Relaxed surfaces of Bi6NiY5La2S2Sr (P63mc)

Miller indices refer to the conventional cell with roughly a = 4.5 Å, c = 57.5 Å. A slab's termination, or an adsorbate's site, needn't be the most stable one. Unless it was free, the lattice is the bulk crystal's, which may come from another functional.

A (0001) slab (24 Bi, 8 La, 4 Ni, 8 S, 4 Sr and 20 Y atoms), relaxed in RPBE with the first 62 atoms held:
68
Lattice="4.5123 0 0 0 7.8155 0 0 0 74.1086" pbc="T T F"
La 0 2.605 11.202
La 2.256 6.513 11.202
Bi 2.256 1.303 13.224
Bi 0 5.21 13.224
Ni 0 0 13.973
Ni 2.256 3.908 13.973
Y 0 2.605 15.241
Y 2.256 6.513 15.241
Bi 0 0 16.967
Bi 2.256 3.908 16.967
Y 2.256 1.303 18.833
Y 0 5.21 18.833
Bi 0 2.605 20.634
Bi 2.256 6.513 20.634
Y 0 0 22.493
Y 2.256 3.908 22.493
Bi 2.256 1.303 24.324
Bi 0 5.21 24.324
Y 0 2.605 26.169
Y 2.256 6.513 26.169
Bi 0 0 28.016
Bi 2.256 3.908 28.016
Y 2.256 1.303 29.847
Y 0 5.21 29.847
Bi 0 2.605 31.7
Bi 2.256 6.513 31.7
La 0 0 33.691
La 2.256 3.908 33.691
S 2.256 1.303 35.354
S 0 5.21 35.354
Sr 0 2.605 37.054
Sr 2.256 6.513 37.054
S 0 0 38.792
S 2.256 3.908 38.792
La 2.256 1.303 40.437
La 0 5.21 40.437
Bi 0 2.605 42.458
Bi 2.256 6.513 42.458
Ni 0 0 43.207
Ni 2.256 3.908 43.207
Y 2.256 1.303 44.476
Y 0 5.21 44.476
Bi 0 0 46.201
Bi 2.256 3.908 46.201
Y 0 2.605 48.067
Y 2.256 6.513 48.067
Bi 2.256 1.303 49.868
Bi 0 5.21 49.868
Y 0 0 51.727
Y 2.256 3.908 51.727
Bi 0 2.605 53.558
Bi 2.256 6.513 53.558
Y 2.256 1.303 55.403
Y 0 5.21 55.403
Bi 0 0 57.251
Bi 2.256 3.908 57.251
Y 0 2.605 59.081
Y 2.256 6.513 59.081
Bi 2.256 1.303 60.934
Bi 0 5.21 60.934
La 0 0 62.925
La 2.256 3.908 62.925
Sr 2.256 1.468 8.009
S 0 0.145 9.523
S 2.256 3.781 9.723
S 0 2.735 64.402
S 2.256 6.371 64.602
Sr 0 5.045 66.124

A (0001) slab (24 Bi, 8 La, 4 Ni, 8 S, 4 Sr and 20 Y atoms), relaxed in RPBE with the first 63 atoms held:
68
Lattice="4.5123 0 0 0 7.8155 0 0 0 74.1086" pbc="T T F"
Sr 2.256 1.468 6.759
S 0 0.145 8.273
S 2.256 3.781 8.473
La 0 2.605 9.952
La 2.256 6.513 9.952
Bi 2.256 1.303 11.974
Bi 0 5.21 11.974
Ni 0 0 12.723
Ni 2.256 3.908 12.723
Y 0 2.605 13.991
Y 2.256 6.513 13.991
Bi 0 0 15.717
Bi 2.256 3.908 15.717
Y 2.256 1.303 17.583
Y 0 5.21 17.583
Bi 0 2.605 19.384
Bi 2.256 6.513 19.384
Y 0 0 21.243
Y 2.256 3.908 21.243
Bi 2.256 1.303 23.074
Bi 0 5.21 23.074
Y 0 2.605 24.919
Y 2.256 6.513 24.919
Bi 0 0 26.766
Bi 2.256 3.908 26.766
Y 2.256 1.303 28.597
Y 0 5.21 28.597
Bi 0 2.605 30.45
Bi 2.256 6.513 30.45
La 0 0 32.441
La 2.256 3.908 32.441
S 2.256 1.303 34.104
S 0 5.21 34.104
Sr 0 2.605 35.804
Sr 2.256 6.513 35.804
S 0 0 37.542
S 2.256 3.908 37.542
La 2.256 1.303 39.187
La 0 5.21 39.187
Bi 0 2.605 41.208
Bi 2.256 6.513 41.208
Ni 0 0 41.957
Ni 2.256 3.908 41.957
Y 2.256 1.303 43.226
Y 0 5.21 43.226
Bi 0 0 44.951
Bi 2.256 3.908 44.951
Y 0 2.605 46.817
Y 2.256 6.513 46.817
Bi 2.256 1.303 48.618
Bi 0 5.21 48.618
Y 0 0 50.477
Y 2.256 3.908 50.477
Bi 0 2.605 52.308
Bi 2.256 6.513 52.308
Y 2.256 1.303 54.153
Y 0 5.21 54.153
Bi 0 0 56.001
Bi 2.256 3.908 56.001
Y 0 2.605 57.831
Y 2.256 6.513 57.831
Bi 2.256 1.303 59.684
Bi 0 5.21 59.684
La 2.256 3.87 61.64
La 0 0.052 61.765
S 0 2.709 63.159
S 2.256 6.355 63.374
Sr 0 5.031 64.865

A (0001) slab with H added as an adsorbate (48 Bi, 1 H, 16 La, 8 Ni, 16 S, 8 Sr and 40 Y atoms), relaxed in RPBE with the first 126 atoms held:
137
Lattice="4.5123 7.8155 0 -4.5123 7.8155 0 0 0 74.1086" pbc="T T F"
Sr -2.256 9.284 6.759
Sr 2.256 9.284 6.759
S 0 0.145 8.273
S 0 7.96 8.273
S -2.256 11.597 8.473
S 2.256 11.597 8.473
La 0 2.605 9.952
La -2.256 6.513 9.952
La 2.256 6.513 9.952
La 0 10.421 9.952
Bi 0 5.21 11.974
Bi -2.256 9.118 11.974
Bi 2.256 9.118 11.974
Bi 0 13.026 11.974
Ni 0 0 12.723
Ni -2.256 3.908 12.723
Ni 2.256 3.908 12.723
Ni 0 7.815 12.723
Y 0 2.605 13.991
Y -2.256 6.513 13.991
Y 2.256 6.513 13.991
Y 0 10.421 13.991
Bi 0 0 15.717
Bi -2.256 3.908 15.717
Bi 2.256 3.908 15.717
Bi 0 7.815 15.717
Y 0 5.21 17.583
Y -2.256 9.118 17.583
Y 2.256 9.118 17.583
Y 0 13.026 17.583
Bi 0 2.605 19.384
Bi -2.256 6.513 19.384
Bi 2.256 6.513 19.384
Bi 0 10.421 19.384
Y 0 0 21.243
Y -2.256 3.908 21.243
Y 2.256 3.908 21.243
Y 0 7.815 21.243
Bi 0 5.21 23.074
Bi -2.256 9.118 23.074
Bi 2.256 9.118 23.074
Bi 0 13.026 23.074
Y 0 2.605 24.919
Y -2.256 6.513 24.919
Y 2.256 6.513 24.919
Y 0 10.421 24.919
Bi 0 0 26.766
Bi -2.256 3.908 26.766
Bi 2.256 3.908 26.766
Bi 0 7.815 26.766
Y 0 5.21 28.597
Y -2.256 9.118 28.597
Y 2.256 9.118 28.597
Y 0 13.026 28.597
Bi 0 2.605 30.45
Bi -2.256 6.513 30.45
Bi 2.256 6.513 30.45
Bi 0 10.421 30.45
La 0 0 32.441
La -2.256 3.908 32.441
La 2.256 3.908 32.441
La 0 7.815 32.441
S 0 5.21 34.104
S -2.256 9.118 34.104
S 2.256 9.118 34.104
S 0 13.026 34.104
Sr 0 2.605 35.804
Sr -2.256 6.513 35.804
Sr 2.256 6.513 35.804
Sr 0 10.421 35.804
S 0 0 37.542
S -2.256 3.908 37.542
S 2.256 3.908 37.542
S 0 7.815 37.542
La 0 5.21 39.187
La -2.256 9.118 39.187
La 2.256 9.118 39.187
La 0 13.026 39.187
Bi 0 2.605 41.208
Bi -2.256 6.513 41.208
Bi 2.256 6.513 41.208
Bi 0 10.421 41.208
Ni 0 0 41.957
Ni -2.256 3.908 41.957
Ni 2.256 3.908 41.957
Ni 0 7.815 41.957
Y 0 5.21 43.226
Y -2.256 9.118 43.226
Y 2.256 9.118 43.226
Y 0 13.026 43.226
Bi 0 0 44.951
Bi -2.256 3.908 44.951
Bi 2.256 3.908 44.951
Bi 0 7.815 44.951
Y 0 2.605 46.817
Y -2.256 6.513 46.817
Y 2.256 6.513 46.817
Y 0 10.421 46.817
Bi 0 5.21 48.618
Bi -2.256 9.118 48.618
Bi 2.256 9.118 48.618
Bi 0 13.026 48.618
Y 0 0 50.477
Y -2.256 3.908 50.477
Y 2.256 3.908 50.477
Y 0 7.815 50.477
Bi 0 2.605 52.308
Bi -2.256 6.513 52.308
Bi 2.256 6.513 52.308
Bi 0 10.421 52.308
Y 0 5.21 54.153
Y -2.256 9.118 54.153
Y 2.256 9.118 54.153
Y 0 13.026 54.153
Bi 0 0 56.001
Bi -2.256 3.908 56.001
Bi 2.256 3.908 56.001
Bi 0 7.815 56.001
Y 0 2.605 57.831
Y -2.256 6.513 57.831
Y 2.256 6.513 57.831
Y 0 10.421 57.831
Bi 0 5.21 59.684
Bi -2.256 9.118 59.684
Bi 2.256 9.118 59.684
Bi 0 13.026 59.684
La -2.256 11.675 61.574
La 0 0.059 61.747
La 0 7.875 61.747
La 2.256 11.697 61.702
S 0.029 2.702 63.17
S 2.256 6.435 63.211
S -0.029 10.518 63.17
S -2.256 6.27 63.55
Sr 0.264 5.038 64.837
Sr -0.264 12.854 64.837
H 2.256 4.826 66.203

A (0001) slab with H added as an adsorbate (48 Bi, 1 H, 16 La, 8 Ni, 16 S, 8 Sr and 40 Y atoms), relaxed in RPBE with the first 126 atoms held:
137
Lattice="4.5123 7.8155 0 -4.5123 7.8155 0 0 0 74.1086" pbc="T T F"
Sr 0 5.045 6.735
Sr 0 12.861 6.735
S -2.256 6.371 8.257
S 2.256 6.371 8.257
S 0 2.735 8.456
S 0 10.551 8.456
La 0 0 9.933
La -2.256 3.908 9.933
La 2.256 3.908 9.933
La 0 7.815 9.933
Bi 0 5.21 11.925
Bi -2.256 9.118 11.925
Bi 2.256 9.118 11.925
Bi 0 13.026 11.925
Y 0 2.605 13.777
Y -2.256 6.513 13.777
Y 2.256 6.513 13.777
Y 0 10.421 13.777
Bi 0 0 15.608
Bi -2.256 3.908 15.608
Bi 2.256 3.908 15.608
Bi 0 7.815 15.608
Y 0 5.21 17.455
Y -2.256 9.118 17.455
Y 2.256 9.118 17.455
Y 0 13.026 17.455
Bi 0 2.605 19.3
Bi -2.256 6.513 19.3
Bi 2.256 6.513 19.3
Bi 0 10.421 19.3
Y 0 0 21.132
Y -2.256 3.908 21.132
Y 2.256 3.908 21.132
Y 0 7.815 21.132
Bi 0 5.21 22.991
Bi -2.256 9.118 22.991
Bi 2.256 9.118 22.991
Bi 0 13.026 22.991
Y 0 2.605 24.791
Y -2.256 6.513 24.791
Y 2.256 6.513 24.791
Y 0 10.421 24.791
Bi 0 0 26.657
Bi -2.256 3.908 26.657
Bi 2.256 3.908 26.657
Bi 0 7.815 26.657
Y 0 5.21 28.383
Y -2.256 9.118 28.383
Y 2.256 9.118 28.383
Y 0 13.026 28.383
Ni 0 0 29.651
Ni -2.256 3.908 29.651
Ni 2.256 3.908 29.651
Ni 0 7.815 29.651
Bi 0 2.605 30.4
Bi -2.256 6.513 30.4
Bi 2.256 6.513 30.4
Bi 0 10.421 30.4
La 0 5.21 32.422
La -2.256 9.118 32.422
La 2.256 9.118 32.422
La 0 13.026 32.422
S 0 0 34.067
S -2.256 3.908 34.067
S 2.256 3.908 34.067
S 0 7.815 34.067
Sr 0 2.605 35.804
Sr -2.256 6.513 35.804
Sr 2.256 6.513 35.804
Sr 0 10.421 35.804
S 0 5.21 37.504
S -2.256 9.118 37.504
S 2.256 9.118 37.504
S 0 13.026 37.504
La 0 0 39.168
La -2.256 3.908 39.168
La 2.256 3.908 39.168
La 0 7.815 39.168
Bi 0 2.605 41.159
Bi -2.256 6.513 41.159
Bi 2.256 6.513 41.159
Bi 0 10.421 41.159
Y 0 5.21 43.012
Y -2.256 9.118 43.012
Y 2.256 9.118 43.012
Y 0 13.026 43.012
Bi 0 0 44.842
Bi -2.256 3.908 44.842
Bi 2.256 3.908 44.842
Bi 0 7.815 44.842
Y 0 2.605 46.689
Y -2.256 6.513 46.689
Y 2.256 6.513 46.689
Y 0 10.421 46.689
Bi 0 5.21 48.535
Bi -2.256 9.118 48.535
Bi 2.256 9.118 48.535
Bi 0 13.026 48.535
Y 0 0 50.366
Y -2.256 3.908 50.366
Y 2.256 3.908 50.366
Y 0 7.815 50.366
Bi 0 2.605 52.225
Bi -2.256 6.513 52.225
Bi 2.256 6.513 52.225
Bi 0 10.421 52.225
Y 0 5.21 54.025
Y -2.256 9.118 54.025
Y 2.256 9.118 54.025
Y 0 13.026 54.025
Bi 0 0 55.892
Bi -2.256 3.908 55.892
Bi 2.256 3.908 55.892
Bi 0 7.815 55.892
Y 0 2.605 57.617
Y -2.256 6.513 57.617
Y 2.256 6.513 57.617
Y 0 10.421 57.617
Ni 0 0 58.886
Ni -2.256 3.908 58.886
Ni 2.256 3.908 58.886
Ni 0 7.815 58.886
Bi 0 5.21 59.635
Bi -2.256 9.118 59.635
Bi 2.256 9.118 59.635
Bi 0 13.026 59.635
La 0 2.656 61.558
La -2.249 6.452 61.718
La 2.249 6.452 61.718
La 0 10.45 61.678
S 0 0.075 63.18
S -2.284 11.628 63.152
S 2.284 11.628 63.152
S 0 8.053 63.519
Sr -2.519 9.283 64.805
Sr 2.519 9.283 64.805
H 0 1.683 66.168
